Relaxed surfaces of SbLi3Ni4O8 (P-1)

Miller indices refer to the conventional cell with roughly a = 5.2 Å, b = 5.2 Å, c = 6.0 Å, alpha = 90.0°, beta = 106.8°, gamma = 99.6°. A slab's termination, or an adsorbate's site, needn't be the most stable one. Unless it was free, the lattice is the bulk crystal's, which may come from another functional.

A (1-12) slab with H added as an adsorbate (1 H, 24 Li, 32 Ni, 64 O and 8 Sb atoms, net moment 0.9 μB), relaxed in r2SCAN with the first 64 atoms held:
129
Lattice="11.824 0 0 -5.5437 11.8445 0 0 0 20.7058" pbc="T T F"
O 0.084 3.087 5.779
O 9.076 5.768 5.826
O 3.225 9.01 5.779
O 0.392 11.69 5.826
O 2.958 2.885 5.943
O 6.098 8.807 5.943
O 3.1 0.132 6.01
Li 10.316 1.4 5.964
Ni 1.607 1.471 5.99
Ni 4.492 1.582 6.028
O 5.972 2.951 6.007
O 9.063 3.05 5.966
Li 4.567 4.301 5.971
Sb -1.336 4.428 6.028
Ni 1.67 4.362 5.983
Ni 7.436 4.433 5.99
O 0.116 5.776 5.963
O 6.24 6.054 6.01
Li 1.632 7.322 5.964
Ni 4.748 7.394 5.99
Ni 7.632 7.504 6.028
O -2.712 8.874 6.007
O 0.379 8.972 5.966
Li -4.117 10.223 5.971
Ni 4.81 10.284 5.983
Ni -1.248 10.355 5.99
Sb 1.804 10.351 6.028
O 3.256 11.698 5.963
Li 7.334 1.573 6.063
O 3.154 5.917 6.062
Li -1.35 7.495 6.063
O -5.53 11.839 6.062
O 1.424 1.404 8.05
O 10.411 1.397 8.046
Li 3.031 2.936 7.998
Ni 6.026 2.974 8.004
O -1.344 4.408 7.997
O 7.495 4.383 8.001
O 1.688 4.531 8.048
Sb 3.144 5.913 8.04
Ni 6.145 5.889 8.015
O 1.727 7.319 8.046
O 4.565 7.326 8.05
Ni -2.658 8.896 8.004
Li 6.171 8.859 7.998
O -1.189 10.305 8.001
O 1.796 10.33 7.997
O 4.829 10.453 8.048
Sb -5.539 11.836 8.04
Ni -2.539 11.812 8.015
Ni 8.836 0.042 8.088
O 7.49 1.533 8.099
Ni 8.921 2.934 8.054
O 4.569 4.55 8.09
Li 9.033 5.919 8.089
Ni 0.153 5.965 8.088
O -1.194 7.455 8.099
Ni 0.237 8.856 8.054
O -4.115 10.472 8.09
Li 0.349 11.841 8.089
O 4.496 1.471 8.151
Li 0.108 2.969 8.23
O 7.636 7.393 8.151
Li 3.248 8.891 8.23
O 11.813 0.005 10.047
Li -1.17 10.366 9.981
O 5.897 0.093 10.145
Ni 7.501 1.483 10.133
O 3.045 2.854 10.11
O 5.912 2.887 10.129
Li 7.563 4.407 10.115
O 0.113 5.859 10.096
O 3.109 5.936 10.052
O 6.173 6.025 10.14
Ni -1.226 7.361 10.122
Li 1.703 7.404 10.12
O 6.181 8.789 10.112
Ni 1.826 10.408 10.149
O 3.269 11.786 10.092
O 3.054 0.081 10.151
Ni 1.478 1.517 10.179
Sb 4.481 1.491 10.163
Li 10.367 1.515 10.185
O 0.162 3.04 10.178
Ni -1.334 4.426 10.167
Ni 1.588 4.442 10.18
Li 4.604 4.478 10.193
O -2.795 6.025 10.152
Ni 4.612 7.445 10.186
Sb 7.607 7.419 10.16
O -2.764 8.807 10.153
O 0.275 8.921 10.205
O 3.264 8.953 10.2
Li -4.095 10.402 10.2
Ni 4.726 10.361 10.204
O 8.978 2.987 10.29
O 4.462 1.491 12.137
O 1.643 4.463 12.139
Li 0.159 5.768 12.132
O 7.602 7.434 12.137
Li 3.453 11.819 12.093
Ni 2.885 0.018 12.213
Li 6.077 0.155 12.233
O 1.37 1.341 12.179
O 7.488 1.623 12.183
O 10.438 1.571 12.236
Ni 0.173 2.954 12.182
Li 3.099 3.135 12.202
Ni 5.961 3.061 12.184
O -1.399 4.342 12.198
O 4.639 4.523 12.247
Ni 3.113 5.83 12.169
Ni 6.018 5.919 12.202
Li 9.035 5.922 12.199
O 4.504 7.275 12.186
O -1.18 7.558 12.235
Sb 0.263 8.911 12.175
Ni 3.325 8.89 12.2
Ni -2.754 8.96 12.215
Li 6.211 9.045 12.23
O 1.689 10.286 12.231
O 4.787 10.4 12.178
Ni 6.252 11.777 12.163
O 7.507 4.375 12.254
O -4.054 10.474 12.272
Sb 8.968 2.963 12.399
O 1.699 7.589 12.38
O -1.183 10.235 12.412
H 8.974 2.962 14.112

A (1-12) slab (24 Li, 32 Ni, 64 O and 8 Sb atoms), relaxed in r2SCAN with the first 64 atoms held:
128
Lattice="11.824 0 0 -5.5437 11.8445 0 0 0 20.7058" pbc="T T F"
O 0.084 3.087 5.779
O 9.076 5.768 5.826
O 3.225 9.01 5.779
O 0.392 11.69 5.826
O 2.958 2.885 5.943
O 6.098 8.807 5.943
O 3.1 0.132 6.01
Li 10.316 1.4 5.964
Ni 1.607 1.471 5.99
Ni 4.492 1.582 6.028
O 5.972 2.951 6.007
O 9.063 3.05 5.966
Li 4.567 4.301 5.971
Sb -1.336 4.428 6.028
Ni 1.67 4.362 5.983
Ni 7.436 4.433 5.99
O 0.116 5.776 5.963
O 6.24 6.054 6.01
Li 1.632 7.322 5.964
Ni 4.748 7.394 5.99
Ni 7.632 7.504 6.028
O -2.712 8.874 6.007
O 0.379 8.972 5.966
Li -4.117 10.223 5.971
Ni 4.81 10.284 5.983
Ni -1.248 10.355 5.99
Sb 1.804 10.351 6.028
O 3.256 11.698 5.963
Li 7.334 1.573 6.063
O 3.154 5.917 6.062
Li -1.35 7.495 6.063
O -5.53 11.839 6.062
O 1.424 1.404 8.05
O 10.411 1.397 8.046
Li 3.031 2.936 7.998
Ni 6.026 2.974 8.004
O -1.344 4.408 7.997
O 7.495 4.383 8.001
O 1.688 4.531 8.048
Sb 3.144 5.913 8.04
Ni 6.145 5.889 8.015
O 1.727 7.319 8.046
O 4.565 7.326 8.05
Ni -2.658 8.896 8.004
Li 6.171 8.859 7.998
O -1.189 10.305 8.001
O 1.796 10.33 7.997
O 4.829 10.453 8.048
Sb -5.539 11.836 8.04
Ni -2.539 11.812 8.015
Ni 8.836 0.042 8.088
O 7.49 1.533 8.099
Ni 8.921 2.934 8.054
O 4.569 4.55 8.09
Li 9.033 5.919 8.089
Ni 0.153 5.965 8.088
O -1.194 7.455 8.099
Ni 0.237 8.856 8.054
O -4.115 10.472 8.09
Li 0.349 11.841 8.089
O 4.496 1.471 8.151
Li 0.108 2.969 8.23
O 7.636 7.393 8.151
Li 3.248 8.891 8.23
Li 7.503 4.44 9.975
Li -1.178 10.363 9.977
O 11.803 0.017 10.055
Ni 7.463 1.446 10.118
Li 10.407 1.492 10.116
O 3.046 2.862 10.116
O 0.125 5.878 10.107
O 3.119 5.94 10.055
Ni -1.222 7.368 10.117
Li 1.722 7.413 10.116
O 6.186 8.783 10.116
O 3.265 11.801 10.107
O 3.051 0.085 10.157
O 5.888 0.092 10.16
Ni 1.469 1.521 10.192
Sb 4.471 1.497 10.166
O 5.927 2.881 10.159
O 0.119 3.028 10.205
O 8.96 3.003 10.209
Ni 1.588 4.437 10.202
Ni -1.307 4.477 10.151
Li 4.584 4.475 10.207
O -2.796 6.014 10.159
O 6.192 6.007 10.156
Ni 4.61 7.443 10.191
Sb 7.611 7.42 10.166
O -2.758 8.803 10.158
O 0.275 8.925 10.208
O 3.26 8.951 10.205
Li -4.1 10.398 10.208
Ni 1.834 10.4 10.152
Ni 4.729 10.36 10.203
O 4.461 1.495 12.144
Li 0.281 5.837 12.142
O 7.601 7.417 12.143
Li 3.419 11.76 12.143
Ni 2.867 0.018 12.217
Li 5.983 0.088 12.243
O 1.375 1.357 12.196
O 7.499 1.635 12.242
Ni 0.179 2.978 12.216
Ni 5.945 3.048 12.224
Sb 8.951 2.983 12.178
Li 3.049 3.111 12.234
O -1.448 4.363 12.239
O 1.644 4.46 12.199
Ni 3.124 5.829 12.176
Ni 6.008 5.938 12.216
Li -2.7 6.011 12.24
O 4.515 7.279 12.196
O -1.185 7.557 12.243
Sb 0.267 8.904 12.177
Ni 3.319 8.9 12.215
Ni -2.74 8.97 12.224
Li 6.188 9.032 12.235
O 1.692 10.282 12.24
O 4.783 10.381 12.2
Ni 6.262 11.752 12.179
O 4.656 4.525 12.262
O -4.027 10.449 12.264
O 10.364 1.644 12.382
O 7.529 4.324 12.428
O 1.678 7.564 12.379
O -1.153 10.245 12.426

A (1-12) slab (24 Li, 32 Ni, 64 O and 8 Sb atoms), relaxed in HSE06+D4 with the first 64 atoms held:
128
Lattice="11.824 0 0 -5.5437 11.8445 0 0 0 20.7058" pbc="T T F"
O 0.084 3.087 5.779
O 9.076 5.768 5.826
O 3.225 9.01 5.779
O 0.392 11.69 5.826
O 2.958 2.885 5.943
O 6.098 8.807 5.943
O 3.1 0.132 6.01
Li 10.316 1.4 5.964
Ni 1.607 1.471 5.99
Ni 4.492 1.582 6.028
O 5.972 2.951 6.007
O 9.063 3.05 5.966
Li 4.567 4.301 5.971
Sb -1.336 4.428 6.028
Ni 1.67 4.362 5.983
Ni 7.436 4.433 5.99
O 0.116 5.776 5.963
O 6.24 6.054 6.01
Li 1.632 7.322 5.964
Ni 4.748 7.394 5.99
Ni 7.632 7.504 6.028
O -2.712 8.874 6.007
O 0.379 8.972 5.966
Li -4.117 10.223 5.971
Ni 4.81 10.284 5.983
Ni -1.248 10.355 5.99
Sb 1.804 10.351 6.028
O 3.256 11.698 5.963
Li 7.334 1.573 6.063
O 3.154 5.917 6.062
Li -1.35 7.495 6.063
O -5.53 11.839 6.062
O 1.424 1.404 8.05
O 10.411 1.397 8.046
Li 3.031 2.936 7.998
Ni 6.026 2.974 8.004
O -1.344 4.408 7.997
O 7.495 4.383 8.001
O 1.688 4.531 8.048
Sb 3.144 5.913 8.04
Ni 6.145 5.889 8.015
O 1.727 7.319 8.046
O 4.565 7.326 8.05
Ni -2.658 8.896 8.004
Li 6.171 8.859 7.998
O -1.189 10.305 8.001
O 1.796 10.33 7.997
O 4.829 10.453 8.048
Sb -5.539 11.836 8.04
Ni -2.539 11.812 8.015
Ni 8.836 0.042 8.088
O 7.49 1.533 8.099
Ni 8.921 2.934 8.054
O 4.569 4.55 8.09
Li 9.033 5.919 8.089
Ni 0.153 5.965 8.088
O -1.194 7.455 8.099
Ni 0.237 8.856 8.054
O -4.115 10.472 8.09
Li 0.349 11.841 8.089
O 4.496 1.471 8.151
Li 0.108 2.969 8.23
O 7.636 7.393 8.151
Li 3.248 8.891 8.23
Li 7.521 4.469 9.941
Li -1.163 10.391 9.941
O 11.804 0.013 10.032
O 3.12 5.935 10.033
O 3.064 0.09 10.146
O 5.875 0.088 10.147
Ni 7.453 1.438 10.108
Li 10.429 1.501 10.101
O 3.059 2.855 10.105
Ni -1.305 4.479 10.143
O 0.122 5.88 10.106
O -2.809 6.01 10.147
O 6.204 6.012 10.146
Ni -1.231 7.361 10.108
Li 1.746 7.423 10.101
O 6.199 8.777 10.105
Ni 1.835 10.402 10.143
O 3.263 11.802 10.106
Ni 1.474 1.523 10.182
Sb 4.471 1.494 10.15
O 5.914 2.865 10.151
O 0.109 3.022 10.188
O 8.954 3.009 10.189
Ni 1.585 4.434 10.192
Li 4.57 4.449 10.193
Ni 4.614 7.445 10.182
Sb 7.611 7.416 10.15
O -2.769 8.787 10.151
O 0.27 8.932 10.189
O 3.249 8.944 10.188
Li -4.114 10.371 10.193
Ni 4.725 10.356 10.192
O 4.464 1.48 12.119
Sb 8.946 2.981 12.135
Li 0.319 5.87 12.119
O 7.604 7.402 12.119
Sb 0.263 8.904 12.135
Li 3.459 11.792 12.119
Ni 2.867 0.016 12.199
Li 5.934 0.037 12.221
O 1.371 1.353 12.191
O 7.513 1.647 12.239
Ni 0.183 2.983 12.202
Ni 5.947 3.036 12.212
Li 3.068 3.136 12.207
O -1.477 4.349 12.242
O 1.644 4.463 12.191
O 4.66 4.513 12.245
Ni 3.133 5.822 12.17
Ni 6.007 5.938 12.199
Li -2.75 5.959 12.221
O 4.511 7.275 12.191
O -1.171 7.569 12.239
Ni 3.323 8.905 12.202
Ni -2.737 8.959 12.212
Li 6.208 9.059 12.207
O 1.663 10.271 12.242
O -4.024 10.435 12.245
O 4.784 10.385 12.191
Ni 6.273 11.745 12.17
O 10.337 1.654 12.367
O 7.548 4.311 12.421
O 1.653 7.576 12.367
O -1.136 10.233 12.421

A (1-12) slab with H added as an adsorbate (1 H, 24 Li, 32 Ni, 64 O and 8 Sb atoms, net moment 1 μB), relaxed in HSE06+D4 with the first 64 atoms held:
129
Lattice="11.824 0 0 -5.5437 11.8445 0 0 0 20.7058" pbc="T T F"
O 0.084 3.087 5.779
O 9.076 5.768 5.826
O 3.225 9.01 5.779
O 0.392 11.69 5.826
O 2.958 2.885 5.943
O 6.098 8.807 5.943
O 3.1 0.132 6.01
Li 10.316 1.4 5.964
Ni 1.607 1.471 5.99
Ni 4.492 1.582 6.028
O 5.972 2.951 6.007
O 9.063 3.05 5.966
Li 4.567 4.301 5.971
Sb -1.336 4.428 6.028
Ni 1.67 4.362 5.983
Ni 7.436 4.433 5.99
O 0.116 5.776 5.963
O 6.24 6.054 6.01
Li 1.632 7.322 5.964
Ni 4.748 7.394 5.99
Ni 7.632 7.504 6.028
O -2.712 8.874 6.007
O 0.379 8.972 5.966
Li -4.117 10.223 5.971
Ni 4.81 10.284 5.983
Ni -1.248 10.355 5.99
Sb 1.804 10.351 6.028
O 3.256 11.698 5.963
Li 7.334 1.573 6.063
O 3.154 5.917 6.062
Li -1.35 7.495 6.063
O -5.53 11.839 6.062
O 1.424 1.404 8.05
O 10.411 1.397 8.046
Li 3.031 2.936 7.998
Ni 6.026 2.974 8.004
O -1.344 4.408 7.997
O 7.495 4.383 8.001
O 1.688 4.531 8.048
Sb 3.144 5.913 8.04
Ni 6.145 5.889 8.015
O 1.727 7.319 8.046
O 4.565 7.326 8.05
Ni -2.658 8.896 8.004
Li 6.171 8.859 7.998
O -1.189 10.305 8.001
O 1.796 10.33 7.997
O 4.829 10.453 8.048
Sb -5.539 11.836 8.04
Ni -2.539 11.812 8.015
Ni 8.836 0.042 8.088
O 7.49 1.533 8.099
Ni 8.921 2.934 8.054
O 4.569 4.55 8.09
Li 9.033 5.919 8.089
Ni 0.153 5.965 8.088
O -1.194 7.455 8.099
Ni 0.237 8.856 8.054
O -4.115 10.472 8.09
Li 0.349 11.841 8.089
O 4.496 1.471 8.151
Li 0.108 2.969 8.23
O 7.636 7.393 8.151
Li 3.248 8.891 8.23
Li -1.165 10.4 9.929
O 0.001 0.008 10.025
O 3.115 5.941 10.034
O 3.07 0.086 10.144
O 5.884 0.083 10.141
Sb 4.489 1.487 10.147
Ni 7.503 1.472 10.123
Li 10.423 1.549 10.147
O 3.066 2.844 10.112
O 5.91 2.868 10.135
Li 7.582 4.428 10.079
O 0.115 5.875 10.103
O -2.818 6.023 10.147
O 6.181 6.032 10.145
Ni -1.248 7.35 10.107
Li 1.666 7.356 10.106
Sb 7.598 7.416 10.141
O 6.189 8.785 10.1
Ni 1.82 10.407 10.141
O 3.261 11.776 10.096
Ni 1.491 1.517 10.152
O 0.154 3.015 10.156
Ni -1.32 4.431 10.161
Ni 1.592 4.432 10.181
Li 4.604 4.459 10.172
Ni 4.605 7.451 10.178
O -2.796 8.803 10.162
O 0.243 8.937 10.194
O 3.254 8.962 10.208
Li -4.13 10.372 10.16
Ni 4.732 10.367 10.187
O 8.998 2.972 10.305
Li 9.065 0.016 12.049
O 4.469 1.472 12.117
Li 0.238 5.773 12.119
O 7.589 7.441 12.117
Sb 0.206 8.912 12.137
Ni 6.267 11.817 12.143
Ni 2.908 0.003 12.187
Li 6.114 0.166 12.211
O 1.334 1.275 12.174
O 10.496 1.505 12.205
O 7.522 1.609 12.184
Ni 0.2 2.97 12.159
Ni 5.987 3.056 12.174
Li 3.164 3.201 12.178
O -1.397 4.317 12.194
O 1.667 4.44 12.184
O 4.665 4.518 12.232
Ni 3.13 5.811 12.162
Ni 6.019 5.93 12.194
Li 9.013 5.873 12.171
O 4.488 7.297 12.198
O -1.216 7.576 12.241
Ni 3.219 8.833 12.184
Ni -2.789 8.934 12.208
Li 6.169 9.041 12.185
O -4.145 10.541 12.229
O 4.911 10.512 12.17
O 7.545 4.358 12.26
O 1.633 10.249 12.258
Sb 8.988 2.948 12.357
O 1.606 7.578 12.365
O -1.237 10.211 12.43
H 9.048 2.883 14.059
